Relaxed structures from a DFT study of a Si vacancy near the interface of pseudomorphic Si0.75Ge0.25 on Si(001)

They can include metastable forms and reference structures, such as a clean host or a free molecule. Learned potentials proposed many of the starting structures, and made any amorphous part.

A periodic cell (Ge30Si209, charge -1, net moment 1 μB), relaxed in r2SCAN:
239
Lattice="12.174 0 0 0 12.174 0 0 0 32.9198" pbc="T T T"
Si 7.913 0.599 0.69
Si 11.562 1.854 0.694
Si 3.038 3.034 0.712
Si 6.68 4.288 0.692
Ge 10.342 5.476 0.717
Si 1.83 6.686 0.711
Si 5.471 7.928 0.707
Ge 9.121 9.136 0.716
Ge 0.629 10.31 0.692
Si 4.27 11.566 0.716
Ge 0.008 0.024 2.094
Si 3.656 1.214 2.086
Ge 7.305 2.442 2.09
Si 10.963 3.631 2.112
Si 2.404 4.85 2.068
Si 6.103 6.108 2.062
Si 9.745 7.307 2.127
Si 1.226 8.479 2.114
Si 4.854 9.737 2.094
Si 8.467 10.975 2.096
Si 1.859 0.605 3.476
Si 5.465 1.792 3.473
Si 9.157 3.025 3.489
Si 0.598 4.271 3.469
Ge 4.246 5.491 3.451
Si 7.906 6.705 3.451
Si 11.575 7.89 3.487
Si 3.036 9.13 3.477
Si 6.665 10.345 3.476
Ge 10.301 11.563 3.508
Si 7.284 8.505 4.814
Si 10.962 9.703 4.845
Si 2.458 10.966 4.838
Si 9.711 1.237 4.909
Ge 1.202 2.428 4.88
Ge 4.863 3.618 4.894
Ge 8.524 4.871 4.873
Si 12.169 6.071 4.872
Si 3.604 7.31 4.858
Si 6.081 12.17 4.857
Si 7.879 0.631 6.247
Si 1.814 6.671 6.245
Ge 5.468 7.866 6.235
Ge 9.124 9.073 6.226
Ge 0.611 10.357 6.239
Si 4.252 11.602 6.22
Si 11.528 1.816 6.286
Si 3.021 3.038 6.301
Si 6.699 4.24 6.289
Si 10.374 5.456 6.274
Si 3.641 1.211 7.639
Si 2.416 4.862 7.649
Si 9.708 7.239 7.645
Si 1.196 8.487 7.604
Ge 4.867 9.772 7.625
Ge 8.524 10.966 7.644
Si 12.162 0.016 7.661
Si 7.295 2.427 7.654
Si 10.952 3.637 7.661
Si 6.061 6.029 7.664
Si 1.82 0.61 9.014
Si 5.457 1.837 9.008
Si 9.126 3.016 9.029
Si 0.604 4.247 9.033
Si 4.238 5.41 9.036
Si 7.888 6.637 9.006
Ge 11.543 7.902 9.028
Ge 2.99 9.127 9.027
Si 6.691 10.342 9.035
Si 10.367 11.561 9.049
Ge 6.086 0.013 10.413
Si 9.728 1.194 10.405
Si 1.237 2.426 10.394
Si 4.829 3.596 10.44
Si 8.483 4.833 10.384
Si 0.013 6.06 10.411
Ge 3.638 7.25 10.438
Ge 7.294 8.492 10.414
Si 10.944 9.749 10.441
Si 2.356 10.966 10.405
Si 7.931 0.613 11.807
Ge 11.59 1.766 11.796
Si 3.007 2.969 11.844
Si 6.676 4.233 11.765
Ge 10.314 5.513 11.776
Si 1.792 6.652 11.827
Si 5.469 7.863 11.832
Si 9.124 9.15 11.808
Si 0.594 10.321 11.813
Ge 4.188 11.557 11.809
Si 7.29 2.433 13.146
Ge 10.942 3.645 13.198
Si 2.435 4.829 13.17
Si 6.102 6.043 13.163
Si 9.721 7.356 13.194
Si 1.224 8.499 13.172
Ge 4.836 9.699 13.234
Si 8.503 10.962 13.174
Si 12.161 12.097 13.232
Si 3.52 1.125 13.288
Ge 5.443 1.786 14.548
Si 9.066 3.068 14.548
Si 0.637 4.232 14.548
Si 4.282 5.426 14.517
Si 7.908 6.706 14.535
Ge 11.549 8.038 14.61
Si 2.983 9.073 14.632
Si 6.706 10.345 14.562
Si 10.315 11.524 14.559
Si 1.74 0.36 14.748
Ge 9.687 1.222 15.911
Ge 1.193 2.369 15.945
Si 4.869 3.649 15.93
Si 8.516 4.895 15.91
Ge 0.039 6.089 15.928
Si 3.705 7.235 15.884
Si 7.341 8.533 15.907
Si 6.029 12.114 15.943
Si 11.105 9.936 16.084
Si 2.207 10.602 16.283
Si 9.182 9.188 17.237
Si 7.843 0.587 17.305
Si 11.519 1.806 17.346
Si 3.06 3.036 17.295
Si 6.699 4.273 17.273
Si 10.338 5.49 17.284
Si 1.905 6.724 17.286
Si 5.509 7.92 17.258
Si 4.185 11.491 17.298
Si 1.412 8.796 18.313
Si 12.153 12.022 18.46
Si 3.638 1.189 18.639
Si 7.29 2.443 18.638
Si 10.942 3.672 18.645
Si 2.461 4.879 18.643
Si 6.121 6.108 18.629
Si 9.786 7.367 18.597
Si 8.533 10.962 18.647
Si 4.933 9.737 18.659
Si 11.701 8.084 19.784
Si 1.747 0.581 19.905
Si 10.381 11.609 19.949
Si 5.465 1.828 19.993
Si 9.121 3.061 19.998
Si 0.615 4.29 19.98
Si 4.291 5.494 19.992
Si 7.96 6.734 19.975
Si 3.073 9.154 19.953
Si 6.734 10.359 20.015
Si 0.05 6.206 21.235
Si 9.747 1.232 21.338
Si 1.216 2.428 21.307
Si 8.536 4.903 21.341
Si 3.664 7.327 21.331
Si 10.992 9.774 21.287
Si 2.441 10.984 21.309
Si 6.098 0.014 21.356
Si 4.88 3.663 21.352
Si 7.333 8.533 21.36
Si 10.396 5.548 22.64
Si 7.928 0.626 22.707
Si 11.575 1.849 22.692
Si 3.036 3.052 22.686
Si 6.711 4.283 22.706
Si 1.836 6.727 22.683
Si 5.49 7.933 22.7
Si 9.178 9.147 22.683
Si 0.624 10.37 22.682
Si 4.257 11.586 22.694
Si 10.982 3.702 24.024
Si 2.433 4.888 24.044
Si 0.011 0.019 24.054
Si 3.657 1.237 24.06
Si 7.319 2.454 24.066
Si 6.092 6.106 24.065
Si 9.764 7.325 24.053
Si 1.227 8.547 24.055
Si 4.876 9.76 24.058
Si 8.547 10.969 24.054
Si 1.833 0.627 25.424
Si 5.486 1.844 25.422
Si 9.155 3.078 25.404
Si 0.617 4.284 25.419
Si 4.26 5.493 25.416
Si 7.93 6.712 25.415
Si 11.581 7.931 25.425
Si 3.052 9.148 25.422
Si 6.711 10.361 25.414
Si 10.364 11.584 25.424
Si 6.096 0.013 26.781
Si 9.754 1.245 26.778
Si 1.222 2.454 26.786
Si 4.871 3.667 26.784
Si 8.53 4.885 26.784
Si 0.008 6.104 26.791
Si 3.655 7.318 26.783
Si 7.316 8.535 26.782
Si 10.967 9.756 26.79
Si 2.442 10.974 26.787
Si 7.922 0.628 28.142
Si 6.699 4.271 28.147
Si 5.487 7.92 28.142
Si 11.574 1.844 28.155
Si 3.05 3.058 28.152
Si 10.352 5.488 28.152
Si 1.834 6.709 28.154
Si 9.138 9.145 28.151
Si 0.619 10.361 28.153
Si 4.269 11.578 28.15
Si 0.009 0.013 29.516
Si 3.657 1.23 29.518
Si 7.302 2.443 29.516
Si 10.959 3.664 29.526
Si 2.44 4.882 29.518
Si 6.083 6.094 29.513
Si 9.737 7.312 29.513
Si 1.225 8.534 29.519
Si 4.878 9.744 29.507
Si 8.527 10.974 29.513
Si 1.832 0.616 30.885
Si 5.478 1.834 30.891
Si 9.126 3.046 30.884
Si 0.618 4.271 30.885
Si 4.261 5.486 30.89
Si 7.906 6.703 30.875
Si 11.567 7.915 30.872
Si 3.059 9.132 30.881
Si 6.697 10.358 30.876
Si 10.355 11.58 30.877
Si 8.495 4.871 32.235
Si 0.018 6.102 32.244
Si 7.277 8.521 32.237
Si 10.953 9.74 32.218
Si 2.473 10.965 32.237
Si 6.086 0.001 32.253
Si 9.741 1.222 32.256
Si 1.22 2.441 32.252
Si 4.858 3.658 32.26
Si 3.651 7.309 32.263

A periodic cell (Ge30Si209, charge -1, net moment 1 μB), relaxed in r2SCAN:
239
Lattice="12.174 0 0 0 12.174 0 0 0 32.9198" pbc="T T T"
Si 7.914 0.598 0.689
Si 11.563 1.853 0.696
Si 3.04 3.032 0.714
Si 6.681 4.286 0.692
Ge 10.343 5.475 0.716
Si 1.83 6.684 0.711
Si 5.471 7.926 0.709
Ge 9.12 9.135 0.715
Ge 0.628 10.309 0.693
Si 4.27 11.565 0.718
Ge 0.018 0.028 2.096
Si 3.666 1.218 2.089
Ge 7.314 2.445 2.09
Si 10.973 3.635 2.113
Si 2.413 4.853 2.069
Si 6.11 6.111 2.063
Si 9.754 7.312 2.125
Si 1.235 8.483 2.114
Si 4.864 9.742 2.096
Si 8.477 10.981 2.095
Si 7.915 6.716 3.449
Si 1.871 0.616 3.48
Si 5.476 1.804 3.477
Si 9.167 3.036 3.489
Si 0.609 4.279 3.47
Ge 4.255 5.502 3.452
Si 11.585 7.901 3.485
Si 3.047 9.141 3.478
Si 6.678 10.362 3.476
Ge 10.312 11.575 3.508
Si 7.304 8.525 4.808
Si 10.982 9.719 4.843
Si 2.478 10.982 4.842
Si 6.102 0.015 4.862
Si 9.731 1.254 4.91
Ge 1.221 2.443 4.886
Ge 4.88 3.635 4.897
Ge 8.54 4.888 4.871
Si 0.013 6.086 4.868
Si 3.623 7.327 4.858
Si 1.83 6.695 6.241
Ge 5.491 7.896 6.229
Ge 9.145 9.094 6.222
Ge 0.63 10.378 6.24
Si 4.275 11.624 6.225
Si 7.902 0.66 6.253
Si 11.545 1.838 6.291
Si 3.042 3.059 6.308
Si 6.717 4.267 6.29
Si 10.393 5.477 6.27
Si 3.675 1.236 7.648
Si 2.437 4.893 7.646
Si 9.739 7.265 7.639
Si 1.222 8.512 7.604
Ge 4.899 9.797 7.632
Ge 8.554 10.991 7.64
Si 0.015 0.041 7.663
Si 7.326 2.465 7.66
Si 10.972 3.667 7.663
Si 6.093 6.069 7.658
Si 1.848 0.643 9.016
Si 5.498 1.866 9.015
Si 9.151 3.067 9.046
Si 0.624 4.286 9.031
Si 4.265 5.464 9.018
Si 7.927 6.67 9.004
Ge 11.57 7.936 9.028
Ge 3.016 9.159 9.027
Si 6.732 10.368 9.036
Si 10.393 11.593 9.05
Ge 6.143 0.038 10.419
Si 9.754 1.233 10.399
Si 1.266 2.47 10.385
Si 4.874 3.662 10.406
Si 8.526 4.895 10.415
Si 0.042 6.103 10.418
Ge 3.665 7.289 10.445
Ge 7.35 8.52 10.416
Si 10.977 9.783 10.443
Si 2.391 11.001 10.406
Si 7.988 0.637 11.833
Ge 11.608 1.817 11.779
Si 3.056 3.059 11.791
Si 6.7 4.284 11.767
Ge 10.361 5.595 11.824
Si 1.811 6.702 11.838
Si 5.521 7.89 11.814
Si 9.175 9.187 11.831
Si 0.624 10.364 11.812
Ge 4.238 11.589 11.795
Si 7.316 2.475 13.132
Si 3.596 1.233 13.19
Ge 10.97 3.69 13.197
Si 2.462 4.879 13.17
Si 6.128 6.087 13.18
Si 1.257 8.558 13.189
Ge 4.909 9.721 13.205
Si 8.587 10.988 13.22
Si 0.024 12.159 13.208
Si 9.792 7.452 13.282
Ge 5.476 1.83 14.533
Si 9.073 3.127 14.527
Si 0.656 4.286 14.546
Si 4.288 5.487 14.539
Si 1.838 0.507 14.593
Si 7.941 6.75 14.554
Si 3.054 9.135 14.586
Si 6.759 10.373 14.565
Si 10.409 11.581 14.623
Ge 11.643 8.173 14.752
Ge 9.667 1.283 15.885
Ge 1.207 2.405 15.915
Si 4.867 3.677 15.924
Si 8.515 4.921 15.918
Si 3.689 7.299 15.913
Si 7.382 8.568 15.931
Si 6.055 12.143 15.925
Ge 0.052 6.12 15.953
Si 2.29 10.822 16.015
Si 11.213 10.131 16.352
Si 4.197 11.501 17.231
Si 7.853 0.593 17.296
Si 11.511 1.809 17.291
Si 3.062 3.028 17.288
Si 6.693 4.276 17.274
Si 10.341 5.482 17.291
Si 1.898 6.717 17.34
Si 5.525 7.929 17.267
Si 9.216 9.199 17.313
Si 11.968 11.907 18.312
Si 1.213 8.655 18.462
Si 3.61 1.151 18.597
Si 7.261 2.429 18.632
Si 10.928 3.643 18.644
Si 2.448 4.846 18.645
Si 6.091 6.094 18.637
Si 9.757 7.324 18.644
Si 4.839 9.72 18.633
Si 8.445 10.946 18.674
Si 1.689 0.433 19.78
Si 11.637 7.928 19.918
Si 2.991 9.083 19.941
Si 5.427 1.792 19.98
Si 9.097 3.026 19.992
Si 0.598 4.235 19.981
Si 4.265 5.46 20
Si 7.92 6.695 19.991
Si 6.636 10.325 20.013
Si 10.31 11.539 19.958
Si 1.163 2.313 21.23
Si 9.721 1.192 21.333
Si 4.849 3.62 21.345
Si 8.504 4.858 21.35
Si 12.171 6.086 21.319
Si 3.634 7.29 21.335
Si 10.948 9.71 21.312
Si 2.395 10.92 21.286
Si 7.286 8.505 21.359
Si 6.053 12.16 21.357
Si 2.987 2.973 22.64
Si 7.896 0.583 22.7
Si 11.551 1.796 22.682
Si 6.677 4.235 22.708
Si 10.345 5.466 22.69
Si 1.812 6.673 22.697
Si 5.456 7.891 22.707
Si 9.129 9.111 22.695
Si 0.589 10.326 22.683
Si 4.208 11.549 22.681
Si 10.951 3.632 24.048
Si 2.404 4.818 24.026
Si 3.622 1.196 24.052
Si 7.295 2.411 24.065
Si 6.067 6.064 24.066
Si 9.728 7.284 24.061
Si 1.201 8.504 24.056
Si 4.841 9.727 24.051
Si 8.513 10.935 24.062
Si 12.159 12.15 24.055
Si 1.805 0.593 25.425
Si 5.457 1.805 25.414
Si 9.125 3.023 25.42
Si 0.594 4.241 25.421
Si 4.231 5.439 25.404
Si 7.9 6.674 25.423
Si 11.552 7.897 25.425
Si 3.024 9.115 25.421
Si 6.675 10.331 25.414
Si 10.336 11.55 25.427
Si 9.732 1.204 26.793
Si 1.205 2.421 26.791
Si 4.856 3.631 26.783
Si 8.513 4.849 26.787
Si 12.164 6.071 26.788
Si 3.633 7.277 26.77
Si 7.291 8.505 26.781
Si 10.946 9.725 26.791
Si 2.423 10.943 26.788
Si 6.072 12.158 26.783
Si 7.898 0.597 28.149
Si 6.683 4.243 28.148
Si 5.463 7.89 28.136
Si 11.557 1.818 28.161
Si 3.035 3.031 28.154
Si 10.337 5.462 28.152
Si 1.816 6.684 28.15
Si 9.116 9.121 28.15
Si 0.6 10.338 28.154
Si 4.248 11.554 28.153
Si 3.647 1.21 29.522
Si 7.293 2.421 29.519
Si 10.951 3.645 29.529
Si 2.432 4.862 29.516
Si 6.073 6.072 29.511
Si 9.727 7.292 29.511
Si 1.215 8.514 29.517
Si 4.864 9.72 29.504
Si 8.513 10.95 29.517
Si -0.001 12.166 29.52
Si 1.824 0.603 30.889
Si 5.47 1.82 30.894
Si 9.118 3.033 30.885
Si 0.612 4.259 30.886
Si 4.253 5.473 30.89
Si 7.897 6.689 30.873
Si 11.557 7.902 30.87
Si 3.049 9.119 30.881
Si 6.684 10.34 30.876
Si 10.345 11.566 30.878
Si 8.494 4.863 32.235
Si 0.018 6.094 32.244
Si 7.274 8.511 32.237
Si 10.952 9.731 32.218
Si 2.473 10.956 32.239
Si 9.741 1.214 32.257
Si 1.22 2.434 32.254
Si 4.857 3.65 32.261
Si 3.65 7.301 32.263
Si 6.085 12.165 32.254

A periodic cell (Ge30Si209, charge -1, net moment 1 μB), relaxed in r2SCAN:
239
Lattice="12.174 0 0 0 12.174 0 0 0 32.9198" pbc="T T T"
Si 7.914 0.599 0.691
Si 11.563 1.854 0.696
Si 3.038 3.033 0.714
Si 6.68 4.287 0.693
Ge 10.344 5.476 0.717
Si 1.829 6.685 0.712
Si 5.47 7.926 0.709
Ge 9.121 9.135 0.716
Ge 0.628 10.31 0.694
Si 4.269 11.566 0.718
Ge 0.013 0.026 2.094
Si 3.659 1.216 2.086
Ge 7.309 2.444 2.088
Si 10.968 3.634 2.111
Si 2.407 4.852 2.067
Si 6.105 6.109 2.061
Si 9.75 7.31 2.124
Si 1.23 8.481 2.113
Si 4.857 9.74 2.093
Si 8.473 10.979 2.093
Ge 4.249 5.498 3.447
Si 7.91 6.711 3.446
Si 1.863 0.612 3.476
Si 5.469 1.799 3.47
Si 9.162 3.031 3.485
Si 0.602 4.277 3.467
Si 11.58 7.896 3.483
Si 3.04 9.137 3.474
Si 6.671 10.355 3.47
Ge 10.306 11.569 3.505
Si 7.295 8.518 4.802
Si 10.972 9.711 4.84
Si 2.466 10.975 4.835
Si 6.088 0.005 4.851
Si 9.72 1.246 4.904
Ge 1.209 2.437 4.879
Ge 4.869 3.628 4.887
Ge 8.531 4.88 4.864
Si 0.003 6.08 4.866
Si 3.612 7.321 4.852
Si 7.887 0.644 6.238
Si 1.821 6.686 6.236
Ge 5.479 7.887 6.219
Ge 9.133 9.084 6.216
Ge 0.619 10.37 6.235
Si 4.261 11.617 6.214
Si 11.534 1.829 6.282
Si 3.029 3.052 6.296
Si 6.706 4.256 6.277
Si 10.38 5.469 6.264
Si 3.656 1.227 7.633
Si 7.303 2.444 7.638
Si 2.427 4.881 7.638
Si 6.079 6.056 7.642
Si 9.72 7.253 7.634
Si 1.207 8.502 7.597
Ge 4.881 9.788 7.616
Ge 8.537 10.979 7.63
Si -0.001 0.03 7.656
Si 10.957 3.654 7.653
Si 1.833 0.632 9.005
Si 5.475 1.855 8.998
Si 9.125 3.039 9.017
Si 0.612 4.271 9.018
Si 4.258 5.448 9.006
Si 7.902 6.656 8.994
Ge 11.553 7.921 9.018
Ge 3.004 9.147 9.016
Si 6.709 10.358 9.021
Si 10.375 11.579 9.039
Ge 6.114 0.029 10.399
Si 9.73 1.218 10.384
Si 1.25 2.456 10.375
Si 4.862 3.646 10.401
Si 8.49 4.856 10.379
Si 0.023 6.082 10.402
Ge 3.655 7.272 10.426
Ge 7.311 8.509 10.402
Si 10.952 9.767 10.429
Si 2.375 10.988 10.392
Si 7.954 0.627 11.808
Ge 11.589 1.8 11.762
Si 3.04 3.049 11.781
Si 6.686 4.261 11.768
Ge 10.323 5.531 11.767
Si 1.804 6.683 11.812
Si 5.488 7.884 11.818
Si 9.138 9.168 11.802
Si 0.605 10.348 11.791
Ge 4.217 11.579 11.786
Si 7.314 2.455 13.139
Si 3.59 1.228 13.179
Ge 10.954 3.666 13.187
Si 2.444 4.868 13.16
Si 6.099 6.07 13.171
Si 9.723 7.369 13.185
Si 1.234 8.53 13.152
Ge 4.858 9.717 13.219
Si 8.539 10.976 13.183
Si -0.001 12.14 13.185
Ge 5.465 1.825 14.536
Si 9.088 3.074 14.545
Si 0.643 4.267 14.535
Si 4.263 5.486 14.535
Si 7.914 6.717 14.539
Si 1.812 0.532 14.565
Ge 11.561 8.036 14.588
Si 2.98 9.146 14.604
Si 6.728 10.362 14.562
Si 10.371 11.527 14.564
Ge 9.713 1.219 15.905
Ge 1.211 2.412 15.916
Si 4.865 3.682 15.924
Si 8.516 4.895 15.91
Ge 0.021 6.097 15.924
Si 3.661 7.31 15.906
Si 7.35 8.543 15.918
Si 6.05 12.142 15.935
Si 2.255 10.897 16.013
Si 11.152 9.899 16.079
Si 9.211 9.168 17.25
Si 7.868 0.586 17.297
Si 11.562 1.77 17.322
Si 3.065 3.042 17.294
Si 6.697 4.274 17.274
Si 10.337 5.463 17.291
Si 1.865 6.718 17.306
Si 5.499 7.929 17.261
Si 4.178 11.531 17.25
Si 0.033 11.995 18.483
Si 3.645 1.194 18.633
Si 7.293 2.435 18.634
Si 10.953 3.629 18.64
Si 2.443 4.868 18.648
Si 6.091 6.101 18.633
Si 9.749 7.32 18.623
Si 1.235 8.543 18.631
Si 4.862 9.742 18.627
Si 8.523 10.941 18.643
Si 1.775 0.565 19.926
Si 10.391 11.556 19.942
Si 5.468 1.819 19.994
Si 9.126 3.031 19.997
Si 0.606 4.255 19.993
Si 4.268 5.483 20
Si 7.923 6.705 19.988
Si 11.582 7.924 19.973
Si 3.042 9.134 19.992
Si 6.69 10.343 19.991
Si 9.752 1.193 21.332
Si 1.212 2.403 21.321
Si 8.522 4.869 21.348
Si 0.002 6.09 21.345
Si 10.956 9.742 21.339
Si 2.432 10.965 21.34
Si 4.868 3.648 21.355
Si 3.654 7.307 21.358
Si 7.302 8.521 21.357
Si 6.089 12.17 21.354
Si 7.923 0.599 22.704
Si 11.566 1.819 22.701
Si 3.031 3.032 22.698
Si 6.698 4.257 22.713
Si 10.35 5.477 22.709
Si 1.825 6.696 22.711
Si 5.48 7.909 22.72
Si 9.135 9.13 22.709
Si 0.609 10.346 22.704
Si 4.256 11.567 22.708
Si 3.651 1.218 24.071
Si 7.311 2.427 24.069
Si 10.958 3.646 24.068
Si 2.43 4.862 24.066
Si 6.089 6.081 24.079
Si 9.739 7.302 24.072
Si 1.215 8.523 24.073
Si 4.868 9.741 24.073
Si 8.524 10.953 24.076
Si 0 12.171 24.07
Si 1.824 0.609 25.434
Si 5.48 1.824 25.431
Si 9.133 3.038 25.434
Si 0.607 4.259 25.433
Si 4.257 5.472 25.431
Si 7.916 6.691 25.438
Si 11.564 7.912 25.436
Si 3.042 9.131 25.434
Si 6.695 10.346 25.435
Si 10.35 11.565 25.438
Si 9.74 1.216 26.803
Si 1.217 2.435 26.799
Si 4.87 3.648 26.795
Si 8.522 4.863 26.799
Si 12.172 6.085 26.799
Si 3.65 7.302 26.792
Si 7.306 8.519 26.797
Si 10.957 9.738 26.8
Si 2.435 10.958 26.797
Si 6.085 12.173 26.798
Si 7.909 0.608 28.162
Si 11.567 1.829 28.165
Si 3.046 3.043 28.161
Si 6.693 4.256 28.161
Si 10.346 5.473 28.162
Si 1.827 6.696 28.159
Si 5.478 7.908 28.154
Si 9.13 9.131 28.163
Si 0.611 10.348 28.16
Si 4.259 11.566 28.162
Si 0.005 0.001 29.524
Si 3.652 1.22 29.528
Si 7.299 2.431 29.528
Si 10.957 3.652 29.534
Si 2.437 4.872 29.522
Si 6.079 6.083 29.522
Si 9.734 7.3 29.52
Si 1.221 8.523 29.523
Si 4.872 9.734 29.516
Si 8.52 10.959 29.527
Si 1.828 0.609 30.892
Si 5.474 1.827 30.899
Si 9.124 3.039 30.89
Si 0.616 4.264 30.89
Si 4.256 5.479 30.895
Si 7.903 6.696 30.881
Si 11.564 7.908 30.875
Si 3.054 9.125 30.886
Si 6.691 10.349 30.885
Si 10.351 11.573 30.884
Si 8.495 4.867 32.239
Si 0.019 6.097 32.246
Si 7.276 8.515 32.242
Si 10.953 9.735 32.222
Si 2.473 10.96 32.241
Si 9.742 1.218 32.26
Si 1.22 2.437 32.256
Si 4.857 3.654 32.264
Si 3.65 7.304 32.266
Si 6.086 12.171 32.259

A periodic cell (Ge30Si209), relaxed in r2SCAN:
239
Lattice="12.174 0 0 0 12.174 0 0 0 32.9198" pbc="T T T"
Si 7.914 0.6 0.69
Si 11.563 1.854 0.696
Si 3.036 3.034 0.713
Si 6.68 4.286 0.692
Ge 10.345 5.473 0.717
Si 1.829 6.684 0.711
Si 5.47 7.925 0.709
Ge 9.121 9.134 0.716
Ge 0.628 10.309 0.694
Si 4.269 11.566 0.718
Ge 0.014 0.027 2.095
Si 3.66 1.218 2.088
Ge 7.311 2.445 2.09
Si 10.97 3.633 2.115
Si 2.406 4.851 2.072
Si 6.106 6.108 2.063
Si 9.751 7.308 2.126
Si 1.23 8.48 2.115
Si 4.858 9.739 2.093
Si 8.474 10.979 2.093
Si 7.911 6.709 3.449
Si 1.865 0.612 3.479
Si 5.471 1.801 3.474
Si 9.163 3.031 3.49
Si 0.604 4.276 3.477
Ge 4.25 5.497 3.452
Si 11.581 7.894 3.487
Si 3.041 9.136 3.477
Si 6.672 10.354 3.47
Ge 10.308 11.57 3.507
Si 7.296 8.517 4.804
Si 10.974 9.711 4.843
Si 2.469 10.975 4.839
Si 6.092 0.006 4.854
Si 9.725 1.246 4.909
Ge 1.217 2.435 4.891
Ge 4.872 3.629 4.896
Ge 8.533 4.878 4.872
Si 0.001 6.079 4.877
Si 3.612 7.32 4.858
Si 7.892 0.641 6.243
Si 1.822 6.682 6.247
Ge 5.481 7.888 6.223
Ge 9.134 9.082 6.219
Ge 0.621 10.369 6.238
Si 4.266 11.617 6.219
Si 11.539 1.829 6.292
Si 3.04 3.048 6.313
Si 6.709 4.255 6.289
Si 10.377 5.469 6.28
Si 7.31 2.438 7.648
Si 9.713 7.258 7.65
Si 1.209 8.502 7.604
Ge 4.885 9.79 7.622
Ge 8.541 10.975 7.636
Si 0.004 0.028 7.663
Si 3.671 1.22 7.652
Si 10.961 3.654 7.668
Si 2.429 4.878 7.653
Si 6.08 6.061 7.651
Si 1.839 0.628 9.014
Si 5.496 1.841 9.025
Si 9.129 3.031 9.03
Si 0.615 4.268 9.039
Si 4.263 5.451 9.017
Si 7.892 6.668 9.018
Ge 11.554 7.921 9.026
Ge 3.007 9.151 9.02
Si 6.714 10.357 9.032
Si 10.379 11.572 9.045
Ge 6.147 0.011 10.44
Si 9.736 1.203 10.398
Si 1.252 2.443 10.392
Si 4.873 3.644 10.403
Si 8.487 4.855 10.38
Si 0.03 6.09 10.417
Ge 3.659 7.282 10.434
Ge 7.293 8.524 10.44
Si 10.957 9.764 10.442
Si 2.381 10.987 10.404
Ge 11.59 1.769 11.781
Si 3.048 3.058 11.78
Si 6.69 4.26 11.775
Ge 10.325 5.513 11.762
Si 1.813 6.704 11.826
Si 9.146 9.165 11.822
Si 0.611 10.345 11.806
Ge 4.221 11.581 11.801
Si 8.001 0.597 11.864
Si 5.457 7.907 11.864
Si 7.335 2.452 13.143
Si 3.622 1.249 13.175
Ge 10.953 3.646 13.177
Si 2.454 4.881 13.15
Si 6.085 6.069 13.176
Si 9.695 7.337 13.175
Si 1.236 8.546 13.187
Si 0.02 12.117 13.227
Ge 4.809 9.749 13.292
Si 8.612 10.937 13.273
Ge 5.485 1.847 14.537
Si 0.648 4.258 14.492
Si 4.25 5.51 14.542
Si 7.901 6.69 14.542
Si 1.838 0.59 14.559
Si 9.109 3.044 14.552
Ge 11.554 7.936 14.56
Si 6.734 10.359 14.585
Si 2.895 9.217 14.728
Si 10.492 11.438 14.713
Ge 9.752 1.19 15.926
Ge 1.236 2.46 15.895
Si 4.87 3.704 15.922
Si 8.515 4.867 15.91
Ge 0.012 6.028 15.906
Si 3.625 7.329 15.926
Si 7.321 8.513 15.914
Si 6.084 12.169 15.929
Si 11.182 9.615 16.217
Si 2.231 11.094 16.153
Si 7.893 0.587 17.306
Si 11.599 1.826 17.298
Si 3.074 3.075 17.292
Si 6.696 4.275 17.281
Si 10.326 5.445 17.288
Si 1.816 6.708 17.293
Si 5.473 7.93 17.269
Si 9.153 9.085 17.296
Si 4.236 11.601 17.28
Si 0.958 8.614 18.373
Si 0.231 12.087 18.384
Si 7.315 2.441 18.636
Si 6.063 6.096 18.633
Si 4.833 9.757 18.616
Si 8.539 10.926 18.631
Si 3.701 1.258 18.654
Si 10.961 3.641 18.653
Si 2.425 4.882 18.652
Si 9.691 7.256 18.662
Si 2.88 9.182 19.822
Si 10.491 11.513 19.832
Si 1.847 0.622 19.947
Si 5.508 1.851 20.014
Si 9.142 3.024 19.997
Si 0.606 4.262 19.999
Si 4.243 5.496 19.997
Si 7.875 6.67 20.013
Si 11.542 7.891 19.955
Si 6.684 10.341 19.983
Si 9.809 1.159 21.267
Si 1.215 2.429 21.334
Si 12.169 6.089 21.342
Si 3.568 7.363 21.262
Si 7.284 8.52 21.349
Si 10.964 9.732 21.305
Si 2.421 10.96 21.303
Si 6.098 12.171 21.346
Si 4.869 3.671 21.362
Si 8.513 4.849 21.36
Si 7.96 0.583 22.663
Si 11.57 1.812 22.69
Si 3.04 3.039 22.7
Si 6.692 4.258 22.724
Si 10.341 5.479 22.702
Si 1.816 6.708 22.694
Si 5.42 7.932 22.661
Si 9.131 9.137 22.684
Si 0.605 10.347 22.683
Si 4.253 11.556 22.682
Si 7.325 2.411 24.044
Si 6.057 6.104 24.043
Si 3.648 1.207 24.054
Si 10.955 3.645 24.054
Si 2.429 4.873 24.053
Si 9.735 7.312 24.055
Si 1.209 8.529 24.061
Si 4.857 9.741 24.059
Si 8.527 10.951 24.062
Si 0 12.166 24.061
Si 1.824 0.606 25.425
Si 5.488 1.808 25.407
Si 9.131 3.038 25.422
Si 0.605 4.261 25.419
Si 4.253 5.476 25.421
Si 7.896 6.708 25.407
Si 11.559 7.916 25.425
Si 3.036 9.132 25.426
Si 6.691 10.345 25.418
Si 10.349 11.564 25.429
Si 9.74 1.217 26.794
Si 1.218 2.436 26.786
Si 4.874 3.642 26.771
Si 8.508 4.872 26.773
Si 12.167 6.086 26.787
Si 3.645 7.303 26.785
Si 7.301 8.523 26.787
Si 10.954 9.739 26.795
Si 2.432 10.957 26.793
Si 6.084 12.167 26.788
Si 3.049 3.042 28.145
Si 6.69 4.256 28.146
Si 10.336 5.476 28.145
Si 5.474 7.909 28.147
Si 7.908 0.606 28.153
Si 11.568 1.829 28.156
Si 1.822 6.696 28.151
Si 9.126 9.132 28.156
Si 0.608 10.348 28.156
Si 4.258 11.564 28.157
Si 0.004 0.002 29.519
Si 3.652 1.22 29.521
Si 7.297 2.432 29.518
Si 10.952 3.655 29.521
Si 2.438 4.87 29.512
Si 6.077 6.081 29.513
Si 9.73 7.299 29.513
Si 1.219 8.522 29.519
Si 4.87 9.733 29.513
Si 8.519 10.959 29.522
Si 1.828 0.61 30.887
Si 5.473 1.827 30.893
Si 9.123 3.039 30.884
Si 0.614 4.264 30.879
Si 4.255 5.479 30.889
Si 7.901 6.694 30.875
Si 11.561 7.906 30.871
Si 3.052 9.124 30.884
Si 6.69 10.348 30.883
Si 10.35 11.573 30.88
Si 8.495 4.865 32.236
Si 0.019 6.095 32.242
Si 7.275 8.513 32.24
Si 10.953 9.734 32.219
Si 2.472 10.96 32.239
Si 9.742 1.219 32.257
Si 1.218 2.438 32.251
Si 4.856 3.654 32.261
Si 3.65 7.303 32.264
Si 6.086 12.171 32.256
